Relaxed structures from a DFT study of the (20-23) twin boundary in WC-type TaN

They can include metastable forms and reference structures, such as a clean host or a free molecule. Learned potentials proposed many of the starting structures, and made any amorphous part.

One form of the boundary (32 N and 32 Ta atoms), relaxed in r2SCAN:
64
Lattice="2.9365 0 0 1.4683 9.5652 0 0 0 25.2514" pbc="T T T"
N 1.468 6.432 0.349
Ta 1.468 4.238 0.449
N 2.937 2.684 1.075
Ta 2.937 0.445 1.23
N 2.937 8.464 1.906
Ta 2.937 6.251 2.031
N 1.468 4.72 2.634
Ta 1.468 2.493 2.719
N 2.937 0.941 3.375
Ta 1.468 8.284 3.578
Ta 2.937 4.472 4.293
N 2.937 6.729 4.255
N 1.468 3.004 4.767
Ta 1.468 0.863 5.034
N 1.468 8.888 5.679
Ta 1.468 6.567 6.017
Ta 1.468 3.69 6.779
N 1.468 1.492 7.025
Ta 2.937 8.691 7.298
N 2.937 5.365 7.461
Ta 2.937 1.849 8.528
N 1.468 9.294 8.622
N 1.468 3.448 9.09
Ta 1.468 5.705 9.119
N 2.937 7.155 9.935
Ta 2.937 9.403 10.1
N 2.937 1.429 10.718
Ta 2.937 3.646 10.742
N 1.468 5.156 11.386
Ta 1.468 7.341 11.539
N 2.937 8.915 12.223
Ta 1.468 1.607 12.346
N 2.937 3.133 12.974
Ta 2.937 5.327 13.075
N 1.468 6.881 13.7
Ta 1.468 9.12 13.856
N 1.468 1.101 14.531
Ta 1.468 3.314 14.656
N 2.937 4.846 15.26
Ta 2.937 7.072 15.344
N 1.468 8.624 16.001
Ta 2.937 1.282 16.204
N 1.468 2.836 16.88
Ta 1.468 5.093 16.919
N 2.937 6.562 17.393
Ta 2.937 8.702 17.659
N 2.937 0.677 18.305
Ta 2.937 2.998 18.643
Ta 2.937 5.875 19.404
N 2.937 8.073 19.651
Ta 1.468 0.875 19.924
N 1.468 4.201 20.087
N 2.937 0.271 21.248
Ta 1.468 7.717 21.154
Ta 2.937 3.86 21.745
N 2.937 6.117 21.715
N 1.468 2.41 22.561
Ta 1.468 0.162 22.726
N 1.468 8.136 23.344
Ta 1.468 5.919 23.368
N 2.937 4.41 24.012
Ta 2.937 2.224 24.165
N 1.468 0.65 24.848
Ta 2.937 7.958 24.972

One form of the boundary (64 N and 64 Ta atoms), relaxed in r2SCAN:
128
Lattice="5.873 0 0 -1.4683 9.5652 0 0 0 25.2981" pbc="T T T"
N 1.467 6.434 0.31
N 4.403 6.435 0.31
Ta 1.467 4.241 0.419
Ta 4.404 4.241 0.42
N 2.935 2.686 1.049
N -0.001 2.686 1.051
Ta -0.002 0.445 1.202
Ta 2.936 0.445 1.201
N -0.001 8.463 1.867
N 2.935 8.466 1.867
Ta -0.001 6.25 1.996
Ta 2.935 6.252 1.991
N 1.479 4.723 2.599
N 4.392 4.723 2.6
Ta 1.469 2.492 2.694
Ta 4.401 2.491 2.697
N 2.937 0.934 3.349
N -0.003 0.933 3.354
Ta 1.466 8.283 3.539
Ta 4.404 8.282 3.54
Ta -0.002 4.453 4.247
N -0.001 6.726 4.217
N 2.935 6.742 4.193
Ta 2.936 4.502 4.279
N 1.488 2.988 4.741
N 4.383 2.992 4.74
Ta 1.469 0.832 4.998
Ta 4.402 0.84 5.027
N 1.482 8.866 5.653
N 4.389 8.861 5.654
Ta 1.453 6.556 5.945
Ta 4.417 6.556 5.942
N 2.935 5.071 6.536
Ta 1.401 3.596 6.726
Ta 4.473 3.597 6.728
N 1.456 1.434 7.01
N 4.418 1.476 7.019
Ta 2.937 8.586 7.29
Ta -0.001 8.726 7.277
N 0.006 5.37 7.434
Ta -0.001 1.825 8.524
Ta 2.939 1.836 8.503
N 1.478 9.271 8.609
N 4.396 9.257 8.614
N 1.469 3.479 9.057
N 4.407 3.48 9.055
Ta 1.417 5.709 9.126
Ta 4.457 5.712 9.125
N 0.002 7.144 9.945
N 2.937 7.152 9.948
Ta 0.002 9.393 10.093
Ta 2.937 9.394 10.089
N 0.002 1.425 10.71
N 2.937 1.43 10.699
Ta 0.002 3.636 10.731
Ta 2.938 3.648 10.716
N 1.47 5.149 11.376
N 4.406 5.149 11.375
Ta 1.475 7.339 11.543
Ta 4.4 7.339 11.544
N 0.002 8.916 12.218
N 2.937 8.916 12.217
Ta 1.471 1.604 12.333
Ta 4.404 1.606 12.333
N 0.001 3.131 12.959
N 2.938 3.131 12.959
Ta 0.001 5.324 13.069
Ta 2.938 5.324 13.068
N 1.469 6.879 13.698
N 4.406 6.879 13.7
Ta 1.469 9.12 13.85
Ta 4.406 9.12 13.851
N 1.47 1.099 14.516
N 4.406 1.102 14.516
Ta 1.47 3.313 14.64
Ta 4.405 3.315 14.645
N 0.013 4.843 15.249
N 2.926 4.842 15.248
Ta 0.003 7.074 15.346
Ta 2.936 7.073 15.343
N 1.467 8.631 15.998
N 4.408 8.632 16.003
Ta 0.001 1.283 16.189
Ta 2.938 1.282 16.189
N 1.469 2.824 16.842
N 4.406 2.839 16.866
Ta 1.469 5.064 16.928
Ta 4.407 5.112 16.896
N 0.022 6.573 17.389
N 2.917 6.577 17.39
Ta 2.936 8.733 17.647
Ta 0.003 8.725 17.676
N 0.015 0.704 18.303
N 2.923 0.699 18.302
Ta -0.012 3.009 18.591
Ta 2.952 3.009 18.594
N 1.47 4.494 19.185
Ta -0.068 5.968 19.377
Ta 3.003 5.969 19.375
N -0.013 8.089 19.668
N 2.949 8.131 19.659
Ta 4.406 0.84 19.927
Ta 1.468 0.979 19.939
N 4.398 4.195 20.083
Ta 1.465 7.729 21.152
Ta 4.406 7.74 21.173
N 0.009 0.308 21.263
N 2.926 0.294 21.258
N -0.002 6.085 21.704
N 2.936 6.086 21.706
Ta -0.052 3.853 21.774
Ta 2.988 3.856 21.775
N 1.467 2.413 22.598
N 4.403 2.421 22.594
Ta 1.468 0.172 22.738
Ta 4.403 0.173 22.743
N 1.468 8.135 23.348
Ta 1.467 5.917 23.365
Ta 4.403 5.93 23.38
N 4.403 8.14 23.359
N -0.001 4.416 24.024
N 2.935 4.417 24.025
Ta 0.004 2.226 24.193
Ta 2.929 2.227 24.192
N 1.468 0.649 24.866
N 4.403 0.649 24.867
Ta 0 7.96 24.982
Ta 2.934 7.962 24.982

One form of the boundary (30 N and 30 Ta atoms), relaxed in r2SCAN:
60
Lattice="2.9365 0 0 1.4683 9.5652 0 0 0 24.0445" pbc="T T T"
N 2.937 5.512 0.369
Ta 2.937 3.283 0.453
N 1.468 1.737 1.05
Ta 2.937 9.067 1.206
N 1.468 7.529 1.922
Ta 1.468 5.336 2.029
N 2.937 3.787 2.606
Ta 2.937 1.513 2.688
N 1.468 0.017 3.243
Ta 2.937 7.402 3.632
N 1.468 5.842 4.205
Ta 1.468 3.517 4.264
N 2.937 2.04 4.799
Ta 1.468 0.555 5.184
Ta 2.937 5.534 5.867
N 1.468 4.037 6.24
Ta 1.468 8.572 7.022
N 1.468 6.484 7.095
N 1.468 0.699 7.645
Ta 1.468 2.912 7.856
Ta 2.937 6.557 8.644
N 2.937 4.348 8.698
Ta 2.937 0.806 9.328
N 1.468 8.15 9.271
N 1.468 2.314 10.06
Ta 1.468 4.533 10.219
N 2.937 6.104 10.833
Ta 2.937 8.332 10.913
N 2.937 0.299 11.554
Ta 2.937 2.504 11.727
N 1.468 4.054 12.391
Ta 1.468 6.283 12.475
N 2.937 7.828 13.072
Ta 1.468 0.498 13.228
N 2.937 2.036 13.944
Ta 2.937 4.229 14.052
N 1.468 5.779 14.628
Ta 1.468 8.052 14.71
N 2.937 9.548 15.265
Ta 1.468 2.163 15.654
N 2.937 3.723 16.227
Ta 2.937 6.048 16.286
N 1.468 7.525 16.822
Ta 2.937 9.01 17.207
Ta 1.468 4.031 17.889
N 2.937 5.528 18.262
Ta 2.937 0.993 19.044
N 2.937 3.081 19.117
N 2.937 8.866 19.667
Ta 2.937 6.653 19.878
Ta 1.468 3.008 20.667
N 1.468 5.217 20.72
N 2.937 1.415 21.293
Ta 1.468 8.759 21.351
N 2.937 7.251 22.082
Ta 2.937 5.032 22.242
Ta 1.468 1.233 22.935
N 1.468 3.461 22.855
N 1.468 9.266 23.576
Ta 1.468 7.061 23.749

One form of the boundary (32 N and 32 Ta atoms), relaxed in r2SCAN:
64
Lattice="2.9365 0 0 1.4683 9.5652 0 0 0 25.1692" pbc="T T T"
N 3.671 5.391 0.305
Ta 0.734 3.143 0.439
N 2.202 1.609 1.087
Ta 3.671 8.998 1.189
N 2.202 7.43 1.795
Ta 2.202 5.156 1.946
N 0.734 3.664 2.537
Ta 0.734 1.485 2.78
N 3.671 9.515 3.337
Ta 3.671 7.213 3.411
N 2.202 5.658 4.043
Ta 0.734 4.031 4.643
N 0.734 1.866 5.007
Ta 2.202 9.23 4.982
N 3.671 7.726 5.485
Ta 2.202 6.243 6.095
N 2.202 4.059 6.318
Ta 2.202 1.806 6.644
Ta 3.671 8.59 7.543
N 3.671 6.257 7.672
Ta 0.734 3.915 7.905
N 0.734 0.647 8.18
Ta 2.202 6.664 9.219
N 2.202 4.545 9.266
Ta 2.202 0.971 9.829
N 3.671 8.268 9.779
N 0.734 2.41 10.632
Ta 0.734 4.645 10.762
N 2.202 6.243 11.384
Ta 2.202 8.466 11.434
N 2.202 0.408 12.079
Ta 2.202 2.602 12.234
N 0.734 4.174 12.889
Ta 3.671 6.422 13.023
N 2.202 7.956 13.672
Ta 0.734 0.568 13.774
N 2.202 2.135 14.379
Ta 2.202 4.41 14.531
N 3.671 5.901 15.122
Ta 3.671 8.08 15.364
N 0.734 0.05 15.922
Ta 0.734 2.352 15.995
N 2.202 3.907 16.628
Ta 3.671 5.534 17.227
Ta 2.202 0.335 17.566
N 3.671 7.699 17.591
N 0.734 1.839 18.07
Ta 2.202 3.322 18.68
N 2.202 5.506 18.903
Ta 2.202 7.759 19.229
Ta 0.734 0.975 20.127
N 0.734 3.308 20.256
Ta 3.671 5.65 20.49
N 3.671 8.918 20.764
Ta 2.202 2.901 21.804
N 2.202 5.02 21.851
N 0.734 1.297 22.363
Ta 2.202 8.594 22.414
N 3.671 7.155 23.217
Ta 3.671 4.92 23.347
Ta 2.202 1.099 24.018
N 2.202 3.322 23.969
N 2.202 9.157 24.664
Ta 2.202 6.964 24.818

The cleaved cell (30 N and 30 Ta atoms, net moment 1.8 μB), relaxed in r2SCAN:
60
Lattice="2.9365 0 0 1.4683 9.5652 0 0 0 37.0445" pbc="T T F"
N 1.471 3.798 6.89
Ta 2.939 4.86 7.484
N 1.471 6.523 8.055
Ta 1.471 8.648 8.173
N 1.471 0.612 8.829
Ta 1.471 2.73 8.843
N 2.939 4.361 9.511
Ta 2.939 6.624 9.662
N 1.471 8.16 10.281
Ta 2.939 0.792 10.436
N 1.471 2.354 11.052
Ta 1.471 4.547 11.177
N 2.939 6.094 11.828
Ta 2.939 8.33 11.964
N 2.939 0.317 12.599
Ta 2.939 2.538 12.735
N 1.471 4.067 13.373
Ta 1.471 6.281 13.485
N 2.939 7.833 14.091
Ta 1.471 0.521 14.258
N 2.939 2.054 14.956
Ta 2.939 4.242 15.065
N 1.471 5.79 15.634
Ta 1.471 8.064 15.728
N 2.939 9.559 16.285
Ta 1.471 2.181 16.677
N 2.939 3.745 17.237
Ta 2.939 6.064 17.299
N 1.471 7.542 17.832
Ta 2.939 9.032 18.237
Ta 1.471 4.05 18.905
N 2.939 5.55 19.276
Ta 2.939 1.015 20.058
N 2.939 3.106 20.135
N 2.939 8.887 20.683
Ta 2.939 6.68 20.889
Ta 1.471 3.028 21.682
N 1.471 5.241 21.731
N 2.939 1.438 22.318
Ta 1.471 8.787 22.367
N 2.939 7.279 23.092
Ta 2.939 5.055 23.249
N 1.471 3.481 23.869
Ta 1.471 1.259 23.961
N 1.471 9.295 24.613
Ta 1.471 7.091 24.755
N 2.939 5.541 25.399
Ta 2.939 3.302 25.513
N 1.471 1.769 26.138
Ta 2.939 9.095 26.286
N 1.471 7.567 26.963
Ta 1.471 5.36 27.05
N 2.939 3.813 27.683
Ta 2.939 1.594 27.796
N 1.471 0.052 28.318
Ta 2.939 7.295 28.68
N 1.471 5.855 29.101
Ta 1.471 3.651 29.353
N 2.939 2.178 29.972
Ta 1.471 0.59 30.155

The cleaved cell (30 N and 30 Ta atoms, net moment 0.8 μB), relaxed in r2SCAN:
60
Lattice="2.9365 0 0 1.4683 9.5652 0 0 0 37.0445" pbc="T T F"
Ta 1.471 1.363 6.88
N 1.471 3.449 6.892
Ta 2.939 4.69 7.63
N 1.471 6.365 8.159
Ta 1.471 8.602 8.192
N 1.471 0.616 8.886
Ta 1.471 2.814 9.131
N 2.939 4.387 9.716
Ta 2.939 6.587 9.768
N 1.471 8.137 10.406
Ta 2.939 0.771 10.564
N 1.471 2.316 11.277
Ta 1.471 4.554 11.377
N 2.939 6.096 11.986
Ta 2.939 8.315 12.09
N 2.939 0.293 12.74
Ta 2.939 2.516 12.911
N 1.471 4.058 13.556
Ta 1.471 6.28 13.647
N 2.939 7.825 14.243
Ta 1.471 0.498 14.409
N 2.939 2.038 15.12
Ta 2.939 4.233 15.229
N 1.471 5.782 15.798
Ta 1.471 8.053 15.886
N 2.939 9.547 16.442
Ta 1.471 2.166 16.833
N 2.939 3.727 17.4
Ta 2.939 6.052 17.461
N 1.471 7.529 17.996
Ta 2.939 9.014 18.389
Ta 1.471 4.037 19.066
N 2.939 5.532 19.433
Ta 2.939 1.005 20.214
N 2.939 3.091 20.292
N 2.939 8.881 20.823
Ta 2.939 6.663 21.049
Ta 1.471 3.012 21.844
N 1.471 5.223 21.889
N 2.939 1.427 22.462
Ta 1.471 8.78 22.515
N 2.939 7.266 23.226
Ta 2.939 5.03 23.407
N 1.471 3.462 24.035
Ta 1.471 1.244 24.123
N 1.471 9.29 24.734
Ta 1.471 7.085 24.886
N 2.939 5.525 25.532
Ta 2.939 3.265 25.702
N 1.471 1.738 26.351
Ta 2.939 9.109 26.429
N 1.471 7.562 27.045
Ta 1.471 5.355 27.172
N 2.939 3.832 27.777
Ta 2.939 1.47 28.089
N 2.939 9.551 28.506
Ta 2.939 7.333 28.695
N 1.471 5.976 29.254
Ta 1.471 3.668 29.504
N 2.939 2.644 30.164
